Relaxed structures: Fm-3m CaSe(100) on R-3m KHoS2(0001)

5 cells of CaSe(100) on 6 of KHoS2(0001), with [011] along [11-20]; the film is strained by −0.7% and −4.5% in the plane and +1.0% along its normal. The learned potential PET-MAD placed the film on the substrate, for up to three pairs of terminations. DFT then relaxed up to 6 Å on each side of the interface, with the rest of the substrate held and the rest of the film rigid, and the same atoms of each slab alone.

The interface (35 Ca, 18 Ho, 18 K, 36 S and 35 Se atoms), relaxed in r2SCAN+rVV10:
142
Lattice="-1.9998 3.4637 0 -17.998 -10.3911 0 0 0 56" pbc="T T F"
K -16.023 -6.943 6.745
K -10.023 -3.479 6.745
K -4.024 -0.015 6.745
S -17.996 -8.079 8.63
S -14.004 -8.084 8.595
S -11.996 -4.615 8.63
S -8.005 -4.621 8.595
S -5.997 -1.152 8.63
S -2.006 -1.157 8.595
Ho -16.019 -9.248 10.125
Ho -13.985 -5.767 10.083
Ho -10.02 -5.784 10.125
Ho -7.986 -2.303 10.083
Ho -4.02 -2.32 10.125
Ho -1.986 1.16 10.083
S -15.984 -6.918 11.604
S -12.014 -6.935 11.605
S -9.985 -3.454 11.604
S -6.015 -3.471 11.605
S -3.986 0.01 11.604
S -0.015 -0.007 11.605
K -17.998 -8.082 13.739
K -13.998 -8.082 13.739
K -11.999 -4.618 13.739
K -7.999 -4.618 13.739
K -5.999 -1.155 13.739
K -2 -1.155 13.739
S -15.998 -9.237 15.9
S -13.998 -5.773 15.9
S -9.999 -5.773 15.9
S -7.999 -2.309 15.9
S -4 -2.309 15.9
S -2 1.155 15.9
Ho -15.998 -6.927 17.375
Ho -11.999 -6.927 17.375
Ho -9.999 -3.464 17.375
Ho -5.999 -3.464 17.375
Ho -4 0 17.375
Ho 0 0 17.375
S -17.998 -8.082 18.851
S -13.998 -8.082 18.851
S -11.999 -4.618 18.851
S -7.999 -4.618 18.851
S -5.999 -1.155 18.851
S -2 -1.155 18.851
K -15.998 -9.237 21.011
K -13.998 -5.773 21.011
K -9.999 -5.773 21.011
K -7.999 -2.309 21.011
K -4 -2.309 21.011
K -2 1.155 21.011
S -17.99 -10.385 23.156
S -16.007 -6.931 23.164
S -11.985 -6.919 23.171
S -10.008 -3.468 23.18
S -5.982 -3.453 23.174
S -4.005 -0.002 23.174
Ho -18.02 -8.093 24.643
Ho -13.98 -8.07 24.63
Ho -7.976 -4.604 24.632
Ho -1.976 -1.14 24.635
Ho -12.025 -4.633 24.671
Ho -6.008 -1.158 24.669
S -16.011 -9.242 26.114
S -14.005 -5.776 26.114
S -10.006 -5.775 26.141
S -7.985 -2.3 26.113
S -3.989 -2.301 26.142
S -1.988 1.163 26.111
K -16.02 -6.936 27.934
K -9.96 -3.439 27.927
K -3.962 0.026 27.97
Ca -17.703 -10.184 31.232
Se -16.875 -7.397 31.225
Se -9.693 -3.25 31.238
Se -2.519 0.891 31.223
Se -13.3 -5.333 31.285
Ca -6.859 -3.923 31.294
Se -6.066 -1.157 31.261
Ca -14.066 -8.085 31.432
Ca -10.523 -6.039 31.35
Ca -3.301 -1.87 31.468
Se -17.69 -10.176 34.229
Ca -16.901 -7.411 34.243
Ca -9.687 -3.246 34.244
Ca -2.479 0.915 34.247
Se -14.096 -8.101 34.307
Se -10.486 -6.016 34.278
Ca -13.285 -5.324 34.267
Se -6.891 -3.941 34.254
Se -3.288 -1.861 34.322
Ca -6.099 -1.175 34.261
Ca -17.69 -10.176 37.245
Ca -14.09 -8.098 37.245
Se -16.89 -7.405 37.245
Ca -10.491 -6.02 37.245
Se -13.29 -5.327 37.245
Ca -6.891 -3.941 37.245
Se -9.691 -3.249 37.245
Ca -3.292 -1.863 37.245
Se -6.091 -1.17 37.245
Se -2.492 0.908 37.245
Se -17.69 -10.176 40.234
Se -14.09 -8.098 40.234
Ca -16.89 -7.405 40.234
Se -10.491 -6.02 40.234
Ca -13.29 -5.327 40.234
Se -6.891 -3.941 40.234
Ca -9.691 -3.249 40.234
Se -3.292 -1.863 40.234
Ca -6.091 -1.17 40.234
Ca -2.492 0.908 40.234
Ca -17.69 -10.176 43.223
Ca -14.09 -8.098 43.223
Se -16.89 -7.405 43.223
Ca -10.491 -6.02 43.223
Se -13.29 -5.327 43.223
Ca -6.891 -3.941 43.223
Se -9.691 -3.249 43.223
Ca -3.292 -1.863 43.223
Se -6.091 -1.17 43.223
Se -2.492 0.908 43.223
Se -17.687 -10.176 46.181
Se -14.088 -8.097 46.181
Ca -16.885 -7.404 46.221
Se -10.488 -6.019 46.181
Ca -13.285 -5.326 46.221
Se -6.888 -3.941 46.181
Ca -9.685 -3.248 46.221
Se -3.289 -1.863 46.181
Ca -6.086 -1.169 46.221
Ca -2.486 0.909 46.221
Ca -17.685 -10.176 49.1
Ca -14.086 -8.098 49.1
Ca -10.486 -6.019 49.1
Ca -6.886 -3.941 49.1
Ca -3.287 -1.863 49.1
Se -16.885 -7.405 49.225
Se -13.285 -5.327 49.225
Se -9.686 -3.248 49.225
Se -6.086 -1.17 49.225
Se -2.487 0.908 49.225

The strained slab of Fm-3m CaSe(100) alone (35 Ca and 35 Se atoms), relaxed in r2SCAN+rVV10:
70
Lattice="-1.9998 3.4637 0 -17.998 -10.3911 0 0 0 32" pbc="T T F"
Se -16.882 -7.401 7.014
Se -13.283 -5.323 7.014
Se -9.684 -3.244 7.014
Se -6.085 -1.167 7.013
Se -2.484 0.911 7.013
Ca -17.683 -10.172 7.136
Ca -14.083 -8.094 7.135
Ca -10.484 -6.015 7.136
Ca -6.884 -3.937 7.137
Ca -3.285 -1.859 7.136
Ca -16.884 -7.4 10.008
Ca -13.285 -5.322 10.009
Ca -9.685 -3.244 10.008
Ca -6.085 -1.165 10.011
Ca -2.485 0.912 10.009
Se -17.684 -10.172 10.052
Se -14.086 -8.093 10.052
Se -10.486 -6.015 10.052
Se -6.886 -3.936 10.053
Se -3.285 -1.858 10.053
Ca -17.686 -10.17 13.008
Ca -14.087 -8.091 13.008
Se -16.886 -7.399 13.008
Ca -10.487 -6.013 13.008
Se -13.287 -5.32 13.008
Ca -6.888 -3.935 13.008
Se -9.687 -3.242 13.008
Ca -3.288 -1.857 13.008
Se -6.088 -1.164 13.008
Se -2.488 0.914 13.008
Se -17.686 -10.17 15.997
Se -14.087 -8.091 15.997
Ca -16.886 -7.399 15.997
Se -10.487 -6.013 15.997
Ca -13.287 -5.32 15.997
Se -6.888 -3.935 15.997
Ca -9.687 -3.242 15.997
Se -3.288 -1.857 15.997
Ca -6.088 -1.164 15.997
Ca -2.488 0.914 15.997
Ca -17.686 -10.17 18.985
Ca -14.087 -8.091 18.985
Se -16.886 -7.399 18.985
Ca -10.487 -6.013 18.985
Se -13.287 -5.32 18.985
Ca -6.888 -3.935 18.985
Se -9.687 -3.242 18.985
Ca -3.288 -1.857 18.985
Se -6.088 -1.164 18.985
Se -2.488 0.914 18.985
Se -17.684 -10.169 21.944
Se -14.084 -8.091 21.944
Se -10.484 -6.013 21.944
Se -6.885 -3.934 21.944
Se -3.285 -1.856 21.944
Ca -16.881 -7.397 21.983
Ca -13.281 -5.319 21.983
Ca -9.682 -3.241 21.983
Ca -6.082 -1.163 21.983
Ca -2.483 0.915 21.983
Ca -17.681 -10.169 24.863
Ca -14.082 -8.091 24.863
Ca -10.482 -6.013 24.863
Ca -6.883 -3.935 24.863
Ca -3.283 -1.856 24.863
Se -16.881 -7.399 24.987
Se -13.282 -5.32 24.987
Se -9.682 -3.242 24.987
Se -6.082 -1.164 24.987
Se -2.483 0.914 24.987
